Relaxed point defects in Li5NbO5 (C2/m)

Each is one defect in a periodic cell, named by the atoms that it adds and removes. Nearby atoms may have rearranged, and its site needn't be the most stable one. Unless it was free, the lattice is the bulk crystal's, which may come from another functional.

Nb in place of one O atom (Li40Nb9O39, charge +2, atomic moments summing to 0.7 μB), loosely relaxed in r2SCAN:
88
Lattice="9.6723 0 0.0065 1.8645 8.0203 -5.4784 -1.8645 8.0203 5.4784" pbc="T T T"
O 9.732 7.965 -4.56
Nb 3.91 7.916 -4.41
O 7.303 9.888 -3.889
O 7.427 6.064 -3.697
Li 8.073 7.986 -3.539
Li 2.883 10.261 -3.37
Li 2.928 5.677 -3.317
Nb 1.231 7.977 -2.941
O 1.037 5.943 -2.759
O 10.63 10.041 -2.824
O 5.755 3.992 -2.713
Nb 10.572 3.993 -2.708
O 5.377 7.996 -2.72
Nb 10.514 11.984 -2.729
Nb 5.761 5.949 -2.606
Nb 5.706 10.045 -2.614
Li 8.622 6.096 -2.011
Li 8.6 9.917 -2.004
Li 3.6 3.911 -1.878
Li 3.544 12.081 -1.919
O 8.831 4.044 -1.768
O 8.944 8.016 -1.846
O 8.771 11.982 -1.759
O 4.012 5.865 -1.661
O 3.992 10.149 -1.67
Li 3.734 7.991 -1.615
O 6.841 2.052 -1.009
O 6.736 6.071 -0.97
O 1.947 8.02 -1.041
O 6.741 9.948 -1.029
O 1.781 11.995 -0.965
O 6.642 13.944 -0.966
Li 2.15 2.069 -0.888
O 1.832 3.985 -0.934
Li 7.329 7.998 -0.879
Li 2.181 13.921 -0.918
Li 7.3 4.055 -0.843
Li 2.267 5.985 -0.839
Li 2.25 10.014 -0.832
Li 7.18 12.025 -0.789
Li 0.169 8.017 -0.196
Li 5.46 2.795 -0.085
Li 0.032 4.005 -0.003
Li 9.643 11.985 0.031
Li 4.839 14.009 0
Li 4.688 6.001 0.102
Li 4.679 10.074 0.099
Li 4.219 1.21 0.222
Li 2.436 8.004 0.848
Li 7.284 10.032 0.83
Li 7.336 14.001 0.846
Li 7.46 1.937 0.869
Li 2.42 4.055 0.891
Li 7.266 5.965 0.879
O 7.722 8.03 0.942
Li 2.415 11.955 0.869
O 7.625 4 1.015
O 2.899 6.06 1.024
O 7.757 11.962 1.017
O 2.644 1.863 1.072
O 2.918 9.977 1.067
O 2.74 14.03 1.064
O 0.748 4.103 1.79
O 5.578 6.008 1.792
O 0.777 8.019 1.809
O 5.609 10.003 1.763
O 0.805 11.857 1.828
Li 5.91 7.988 1.934
Li 1.087 6.017 1.984
Li 1.118 9.972 2.018
Li 5.99 12.03 1.995
Li 5.934 4.041 2.07
O 3.859 3.966 2.612
Nb 8.617 7.991 2.605
Nb 3.839 5.993 2.767
O 8.683 6.024 2.785
Nb 3.916 9.979 2.772
O 3.858 8.002 2.868
O -0.957 9.955 2.889
Li 6.591 5.994 3.518
Li 1.785 7.96 3.485
Li 6.664 10.009 3.501
O 6.87 7.98 3.578
O 2.086 5.996 3.747
O 2.23 10.012 3.969
O -0.184 7.952 4.63
Li 5.223 8.001 4.581
Li 7.503 7.971 5.268

Nb in place of one O atom (Li40Nb9O39, charge +4, atomic moments summing to 0.9 μB), loosely relaxed in r2SCAN:
88
Lattice="9.6723 0 0.0065 1.8645 8.0203 -5.4784 -1.8645 8.0203 5.4784" pbc="T T T"
Li 4.459 7.992 -4.683
O 9.574 7.891 -4.392
O 7.567 5.996 -3.685
O 2.756 7.946 -3.678
O 7.551 10.008 -3.675
Li 3.195 5.984 -3.502
Li 7.807 8.018 -3.478
Li 3.104 10 -3.481
Nb 1.029 8.056 -2.878
O 5.764 4.003 -2.671
Nb 5.85 6.019 -2.73
Nb 5.807 10.058 -2.729
O 5.886 8.03 -2.621
O 1.065 9.972 -2.611
O 0.983 6.074 -2.213
Li 3.766 3.893 -2.019
Li 3.947 8.001 -1.996
Li 8.519 10.091 -2.015
Li 3.697 12.002 -1.987
Li 8.508 5.863 -1.928
O 8.87 3.954 -1.773
O 4.115 6.033 -1.754
O 4.053 9.979 -1.76
O 8.884 12.06 -1.794
O 9.036 8.14 -1.431
O 6.697 1.894 -0.982
O 1.953 3.791 -1
Li 2.565 5.535 -1.041
O 6.8 5.973 -0.984
O 6.785 10.141 -0.974
O 1.884 12.113 -0.995
O 6.708 14.021 -1.004
Li 7.103 7.988 -0.859
Li 2.362 14.036 -0.855
Li 2.394 1.915 -0.844
Li 7.186 3.975 -0.838
Li 2.37 10.208 -0.849
Li 7.291 12.018 -0.782
Nb 0.737 7.137 -0.265
Li 5.09 5.995 -0.104
Li 4.828 1.928 0.006
Li -0.005 3.973 0.015
Li 4.798 10.071 0.025
Li 0.062 12.186 0.009
Li 4.758 14.019 0.04
Li 8.909 9.179 0.243
O 2.285 6.322 0.592
Li 7.289 2.024 0.812
Li 7.405 5.98 0.837
Li 2.527 12.076 0.842
Li 7.284 13.998 0.833
Li 2.488 3.796 0.851
Li 7.156 10.193 0.92
O 3.008 1.869 1.004
O 7.811 3.914 1.001
O 7.602 8.044 1.007
Li 2.713 8.213 1.039
O 2.984 10.093 0.961
O 7.851 12.166 1.021
O 3.039 14.068 0.982
O 0.624 8.328 1.382
O 5.569 5.966 1.715
O 0.835 3.905 1.791
O 5.625 10.045 1.804
O 0.829 12.126 1.808
Li 6.025 3.994 1.908
Li 5.891 8.028 1.913
Li 1.213 10.113 1.911
Li 6.011 12.044 2.003
Li 1.097 5.785 2.052
O 3.754 4.056 2.51
O 3.845 7.964 2.547
O -0.865 6.023 2.569
O 8.648 10.016 2.587
Nb -0.909 3.996 2.722
Nb 8.615 7.993 2.707
Nb 3.906 10.063 2.757
Nb -0.915 11.962 2.781
Nb 3.95 6.011 2.851
Li 6.661 5.967 3.448
Li 1.809 8.017 3.493
Li 6.613 10.026 3.518
O 2.143 6.032 3.626
O 6.982 7.96 3.729
O 2.149 9.938 3.655
O 0.012 8.002 4.379
Li 5.334 8.033 4.687
Li -1.673 7.967 5.391

Nb in place of one O atom (Li40Nb9O39, charge +6, atomic moments summing to 0.8 μB), loosely relaxed in r2SCAN:
88
Lattice="9.6723 0 0.0065 1.8645 8.0203 -5.4784 -1.8645 8.0203 5.4784" pbc="T T T"
Li 4.474 7.963 -4.616
O 9.577 7.793 -4.429
Li 7.621 7.99 -3.782
O 7.516 5.985 -3.727
O 7.549 9.966 -3.68
O 2.68 7.83 -3.616
Li 3.2 5.909 -3.527
Li 3.07 10.003 -3.538
O 10.61 9.997 -3.157
Nb 10.631 8.069 -2.925
Nb 5.777 10.049 -2.758
Nb 5.807 5.997 -2.739
O 5.819 8.01 -2.732
O 5.843 3.99 -2.643
Li 8.443 5.763 -1.985
Li 3.96 7.979 -2.03
Li 8.508 10.175 -1.989
Li 3.653 11.908 -1.958
Li 3.716 3.965 -1.948
O 10.311 6.376 -1.894
O 8.893 12.079 -1.853
O 8.843 3.926 -1.822
O 4.011 9.926 -1.781
O 4.048 6.003 -1.738
O 1.832 12.033 -1.062
O 6.767 1.878 -0.98
O 1.878 3.837 -1.043
Li 2.364 5.678 -1.018
O 6.784 6.065 -1.024
O 0.539 8.821 -1.015
O 6.776 10.068 -1.009
O 6.772 13.989 -1.006
Li 7.159 3.965 -0.884
Li 2.441 1.949 -0.798
Li 6.947 8.049 -0.846
Li 2.286 10.143 -0.794
Li 7.293 11.999 -0.819
Li 2.375 13.943 -0.836
Li 5.068 5.97 -0.123
Li 0.074 12.235 -0.068
Li 0.092 15.936 -0.06
Li 4.88 1.98 0.006
Li 0.021 3.979 -0.047
Li 4.727 10.026 0.023
Nb 0.335 7.193 0.102
Li 4.7 13.92 0.052
O 2.002 6.4 0.628
Li 9.352 9.618 0.609
O 8.171 7.879 0.702
Li 7.347 2.093 0.83
Li 2.487 3.796 0.826
Li 7.353 5.962 0.776
Li 7.158 10.156 0.831
Li 2.487 12.028 0.802
Li 7.24 13.943 0.812
O 7.754 4.063 0.933
O 2.973 1.877 0.99
O 2.984 10.078 0.996
O 7.836 12.161 0.995
O 2.985 13.996 0.981
Li 2.66 8.186 1.133
O 5.551 6.034 1.686
O 0.857 3.893 1.765
O 0.806 8.385 1.784
O 5.637 9.934 1.762
O 0.779 12.082 1.793
Li 5.987 4.018 1.877
Li 5.96 12.006 1.948
Li 5.814 7.989 1.963
Li 1.386 10.177 2.047
Li 1.2 5.68 2.155
O -0.705 6.036 2.448
O 3.785 4.047 2.48
O 8.52 9.947 2.465
Nb 8.757 3.96 2.617
O 3.823 7.946 2.634
Nb 8.697 11.825 2.745
Nb -0.906 7.93 2.819
Nb 3.943 10.049 2.784
Nb 3.962 5.993 2.89
Li 6.639 5.949 3.414
Li 1.882 8.03 3.506
Li 6.624 9.965 3.471
O 7.01 7.909 3.627
O 2.177 5.975 3.698
O 2.204 9.999 3.733
O -0.013 7.981 4.487
Li 5.345 8.017 4.636

Nb in place of one Li atom (Li39Nb9O40, charge +4), loosely relaxed in r2SCAN:
88
Lattice="9.6723 0 0.0065 1.8645 8.0203 -5.4784 -1.8645 8.0203 5.4784" pbc="T T T"
Nb 4.377 8.017 -4.604
O 9.646 8.018 -4.478
O 2.718 8.018 -3.769
O 7.499 6.008 -3.691
O 7.499 10.029 -3.691
Li 7.8 8.019 -3.596
Li 2.909 5.889 -3.398
Li 2.91 10.151 -3.398
O 5.733 8.02 -3.018
O 0.962 6.042 -2.779
O 0.962 9.997 -2.781
Nb 10.434 8.02 -2.657
Nb 5.842 5.933 -2.621
Nb 5.842 10.104 -2.616
Li 3.676 4.007 -1.972
Li 8.539 5.96 -1.975
Li 8.537 10.081 -1.975
Li 3.676 12.033 -1.972
O 8.86 4.034 -1.778
O 4.037 6.098 -1.805
Li 3.591 8.02 -1.769
O 8.776 8.02 -1.761
O 4.035 9.944 -1.804
O 8.859 12.007 -1.777
O 6.717 2.046 -0.981
Li 2.315 2.151 -0.995
O 1.894 4.054 -0.985
O 6.73 6.067 -0.959
O 1.819 8.021 -0.997
O 6.729 9.975 -0.957
O 1.893 11.986 -0.986
Li 2.315 13.889 -0.998
O 6.715 13.994 -0.982
Li 7.24 3.945 -0.797
Li 2.311 6.008 -0.841
Li 7.173 8.021 -0.786
Li 2.31 10.032 -0.84
Li 7.24 12.094 -0.796
Li 4.95 2.091 -0.048
Li 0.028 4.033 0.008
Li 0.065 8.021 0.02
Li 0.028 12.007 0.008
Li 4.95 13.948 -0.047
Li 4.751 6.028 0.056
Li 4.75 10.013 0.057
Li 2.495 4.078 0.845
Li 2.498 8.02 0.846
Li 2.495 11.962 0.845
O 2.931 1.911 0.905
Li 7.359 2.018 0.863
Li 7.326 5.964 0.874
Li 7.326 10.076 0.875
Li 7.358 14.021 0.863
O 2.933 14.124 0.9
O 7.817 4.043 1.001
O 2.983 6.046 0.983
O 7.797 8.021 0.968
O 2.982 9.994 0.984
O 7.817 11.997 1.003
O 0.832 4.015 1.793
O 5.664 6.009 1.785
O 0.813 8.02 1.794
O 5.664 10.031 1.786
O 0.832 12.025 1.793
Li 6.04 4.031 1.953
Li 1.191 6.01 1.964
Li 5.95 8.02 1.998
Li 1.191 10.031 1.966
Li 6.04 12.008 1.953
Nb 8.687 8.021 2.63
Nb -0.93 4.024 2.746
O 3.842 3.983 2.68
Nb 3.914 6.042 2.74
Nb 3.914 10 2.741
Nb -0.928 12.015 2.746
O 3.843 12.054 2.682
O -0.884 6.04 2.836
O 3.932 8.021 2.784
O -0.883 10 2.839
Li 1.891 8.02 3.42
Li 6.639 6.003 3.532
Li 6.64 10.038 3.533
O 2.171 6.011 3.702
O 7.011 8.021 3.704
O 2.171 10.03 3.704
O 0.139 8.019 4.545
Li 5.25 8.02 4.607
Li 7.521 8.019 5.483

Nb in place of one Li atom (Li39Nb9O40, charge +3, atomic moments summing to 0.9 μB), loosely relaxed in r2SCAN:
88
Lattice="9.6723 0 0.0065 1.8645 8.0203 -5.4784 -1.8645 8.0203 5.4784" pbc="T T T"
Li 11.274 8.02 -5.463
Nb 4.398 8.02 -4.532
O 9.647 8.019 -4.478
O 2.702 8.019 -3.751
O 7.511 5.983 -3.704
O 7.51 10.055 -3.703
Li 7.81 8.019 -3.592
Li 2.911 5.89 -3.41
Li 2.91 10.149 -3.409
O 5.848 8.019 -3.009
O 0.959 6.043 -2.781
O 0.96 9.996 -2.781
Nb 5.816 5.946 -2.669
Nb 10.435 8.02 -2.66
Nb 5.815 10.092 -2.671
Li 3.675 4.004 -1.973
Li 8.505 5.958 -1.979
Li 8.504 10.082 -1.978
Li 3.674 12.036 -1.973
O 8.857 4.033 -1.777
O 4.021 6.109 -1.811
O 8.768 8.02 -1.76
O 4.021 9.933 -1.81
O 8.857 12.008 -1.776
Li 3.549 8.02 -1.749
O 6.719 2.036 -0.979
Li 2.323 2.131 -0.973
O 1.891 4.059 -0.988
O 6.703 6.061 -0.971
O 1.799 8.02 -0.98
O 6.702 9.979 -0.971
O 1.89 11.981 -0.988
Li 2.323 13.909 -0.973
O 6.719 14.004 -0.979
Li 7.215 3.962 -0.814
Li 2.31 6.003 -0.84
Li 7.161 8.02 -0.777
Li 2.309 10.037 -0.84
Li 7.214 12.077 -0.813
Li 4.938 2.1 -0.049
Li 0.02 4.031 0.007
Li 4.778 6.03 0.038
Li 0.03 8.02 0.045
Li 4.778 10.011 0.038
Li 0.02 12.008 0.007
Li 4.938 13.94 -0.05
Li 2.5 4.06 0.839
Li 2.5 11.979 0.839
O 2.96 1.984 0.888
Li 7.355 2.024 0.859
Li 7.332 5.98 0.867
Li 2.497 8.019 0.855
Li 7.332 10.06 0.867
Li 7.355 14.015 0.858
O 2.961 14.056 0.887
O 7.817 4.038 0.993
O 2.989 6.045 0.974
O 7.823 8.02 0.991
O 2.988 9.994 0.974
O 7.817 12.001 0.993
O 0.833 4.016 1.79
O 5.669 6.014 1.783
O 0.825 8.02 1.809
O 5.668 10.026 1.783
O 0.833 12.023 1.79
Li 6.033 4.03 1.953
Li 1.195 6.009 1.965
Li 5.98 8.02 1.996
Li 1.196 10.031 1.966
Li 6.033 12.009 1.953
Nb -0.934 4.028 2.742
O 3.868 3.997 2.716
Nb 3.918 6.031 2.738
Nb 8.719 8.02 2.696
Nb 3.918 10.007 2.739
Nb -0.933 12.012 2.744
O 3.867 12.042 2.716
O -0.896 6.024 2.818
O 3.937 8.02 2.79
O -0.896 10.016 2.819
Li 1.884 8.02 3.447
Li 6.638 6.003 3.53
Li 6.638 10.038 3.53
O 2.171 6.011 3.691
O 7.012 8.021 3.715
O 2.171 10.03 3.692
O 0.11 8.02 4.551
Li 5.252 8.02 4.604
